Relaxed structures: Ca2AgO6At

One point defect at a time was put into Ca2AgO6At: Ag vacancy; At-on-Ag antisite. The perfect cell has 40 atoms. Its lattice was held, and the atoms relaxed.

Ca2AgO6At (R3), relaxed in PBEsol:
{"group": "R3", "cell": {"a": 5.736, "c": 14.718}, "sites": [["Ag", "3a", 0, 0, 0.9955], ["At", "3a", 0, 0, 0.491], ["Ca", "3a", 0, 0, 0.2757], ["Ca", "3a", 0, 0, 0.779], ["O", "9b", 0.0622, 0.3377, 0.5634], ["O", "9b", 0.0692, 0.6987, 0.0675]]}

Ca2AgO6At (R3), relaxed in r2SCAN+rVV10:
{"group": "R3", "cell": {"a": 5.771, "c": 14.712}, "sites": [["Ag", "3a", 0, 0, 0.9998], ["At", "3a", 0, 0, 0.4893], ["Ca", "3a", 0, 0, 0.2746], ["Ca", "3a", 0, 0, 0.7813], ["O", "9b", 0.0093, 0.3951, 0.2276], ["O", "9b", 0.0692, 0.6866, 0.0686]]}

A neutral Ag vacancy in Ca2AgO6At (R3), 40-atom cell, spin-polarized, relaxed in r2SCAN:
{"group": "R3", "cell": {"a": 11.569, "c": 14.873}, "sites": [["Ag", "9b", 0.0025, 0.5012, 0.002], ["At", "3a", 0, 0, 0.5113], ["At", "9b", 0.001, 0.5, 0.5118], ["Ca", "3a", 0, 0, 0.198], ["Ca", "3a", 0, 0, 0.7278], ["Ca", "9b", 0.0045, 0.5019, 0.7237], ["Ca", "9b", 0.1679, 0.8318, 0.5561], ["O", "9b", 0.0049, 0.8091, 0.7763], ["O", "9b", 0.0065, 0.3069, 0.7724], ["O", "9b", 0.0275, 0.8647, 0.4413], ["O", "9b", 0.0367, 0.6909, 0.9314], ["O", "9b", 0.038, 0.1981, 0.9306], ["O", "9b", 0.1443, 0.0142, 0.5981], ["O", "9b", 0.159, 0.4705, 0.9257], ["O", "9b", 0.1838, 0.149, 0.105]]}

A neutral Ag vacancy in Ca2AgO6At (R3), 40-atom cell, spin-polarized, relaxed in PBEsol:
{"group": "R3", "cell": {"a": 11.473, "c": 14.718}, "sites": [["Ag", "9b", 0.0012, 0.5006, 0.0041], ["At", "3a", 0, 0, 0.5079], ["At", "9b", 0.0013, 0.5001, 0.5116], ["Ca", "3a", 0, 0, 0.1984], ["Ca", "3a", 0, 0, 0.7263], ["Ca", "9b", 0.0045, 0.5026, 0.7244], ["Ca", "9b", 0.1669, 0.3355, 0.5582], ["O", "9b", 0.0014, 0.8072, 0.7751], ["O", "9b", 0.0023, 0.304, 0.771], ["O", "9b", 0.0349, 0.8635, 0.4369], ["O", "9b", 0.0353, 0.6883, 0.9329], ["O", "9b", 0.0378, 0.1961, 0.9327], ["O", "9b", 0.1501, 0.0205, 0.5987], ["O", "9b", 0.1571, 0.4714, 0.9269], ["O", "9b", 0.1811, 0.1468, 0.1034]]}

A neutral Ag vacancy in Ca2AgO6At (R3), 40-atom cell, spin-polarized, relaxed in r2SCAN+rVV10:
{"group": "R3", "cell": {"a": 11.542, "c": 14.712}, "sites": [["Ag", "9b", 0.0024, 0.5009, 0.0026], ["At", "3a", 0, 0, 0.511], ["At", "9b", 0.0009, 0.5, 0.5113], ["Ca", "3a", 0, 0, 0.1959], ["Ca", "3a", 0, 0, 0.7294], ["Ca", "9b", 0.0033, 0.5017, 0.7252], ["Ca", "9b", 0.1684, 0.8315, 0.5585], ["O", "9b", 0.004, 0.8082, 0.7756], ["O", "9b", 0.005, 0.3054, 0.772], ["O", "9b", 0.0293, 0.8648, 0.4406], ["O", "9b", 0.0372, 0.6892, 0.9309], ["O", "9b", 0.0394, 0.1976, 0.9317], ["O", "9b", 0.1452, 0.0152, 0.5989], ["O", "9b", 0.1589, 0.4711, 0.9253], ["O", "9b", 0.1843, 0.1478, 0.102]]}

A neutral At-on-Ag antisite in Ca2AgO6At (R3), 40-atom cell, relaxed in r2SCAN:
{"group": "R3", "cell": {"a": 11.569, "c": 14.873}, "sites": [["Ag", "9b", 0.1638, 0.8269, 0.3355], ["At", "3a", 0, 0, 0.0154], ["At", "3a", 0, 0, 0.5119], ["At", "9b", 0.0049, 0.498, 0.5101], ["Ca", "3a", 0, 0, 0.2425], ["Ca", "3a", 0, 0, 0.7221], ["Ca", "9b", 0.0048, 0.5071, 0.2134], ["Ca", "9b", 0.1671, 0.3518, 0.0568], ["O", "9b", 0.0048, 0.8648, 0.0974], ["O", "9b", 0.0264, 0.8686, 0.437], ["O", "9b", 0.0275, 0.1891, 0.933], ["O", "9b", 0.0353, 0.3609, 0.4371], ["O", "9b", 0.0359, 0.6945, 0.9345], ["O", "9b", 0.1421, 0.0096, 0.5957], ["O", "9b", 0.1467, 0.6679, 0.4423], ["O", "9b", 0.1495, 0.4666, 0.9316]]}

A neutral At-on-Ag antisite in Ca2AgO6At (R3), 40-atom cell, relaxed in PBEsol:
{"group": "R3", "cell": {"a": 11.473, "c": 14.718}, "sites": [["Ag", "9b", 0.1661, 0.8296, 0.335], ["At", "3a", 0, 0, 0.0108], ["At", "3a", 0, 0, 0.509], ["At", "9b", 0.0001, 0.5012, 0.5073], ["Ca", "3a", 0, 0, 0.243], ["Ca", "3a", 0, 0, 0.7204], ["Ca", "9b", 0.0041, 0.5026, 0.2139], ["Ca", "9b", 0.1697, 0.3501, 0.058], ["O", "9b", 0.0249, 0.1776, 0.9375], ["O", "9b", 0.0315, 0.691, 0.9349], ["O", "9b", 0.0317, 0.3606, 0.4367], ["O", "9b", 0.033, 0.8681, 0.4325], ["O", "9b", 0.1446, 0.6712, 0.4372], ["O", "9b", 0.1448, 0.1413, 0.1048], ["O", "9b", 0.1464, 0.0133, 0.5962], ["O", "9b", 0.1493, 0.4639, 0.9332]]}

A neutral At-on-Ag antisite in Ca2AgO6At (R3), 40-atom cell, relaxed in r2SCAN+rVV10:
{"group": "R3", "cell": {"a": 11.542, "c": 14.712}, "sites": [["Ag", "9b", 0.1642, 0.8272, 0.3348], ["At", "3a", 0, 0, 0.0151], ["At", "3a", 0, 0, 0.5104], ["At", "9b", 0.0043, 0.4991, 0.5095], ["Ca", "3a", 0, 0, 0.2451], ["Ca", "3a", 0, 0, 0.7223], ["Ca", "9b", 0.0047, 0.5058, 0.2141], ["Ca", "9b", 0.1671, 0.3511, 0.0585], ["O", "9b", 0.0041, 0.8641, 0.0993], ["O", "9b", 0.0277, 0.188, 0.9338], ["O", "9b", 0.0286, 0.8695, 0.4346], ["O", "9b", 0.0346, 0.6939, 0.9351], ["O", "9b", 0.0353, 0.3618, 0.4362], ["O", "9b", 0.1433, 0.0112, 0.5951], ["O", "9b", 0.1472, 0.6692, 0.4413], ["O", "9b", 0.1492, 0.4656, 0.9318]]}
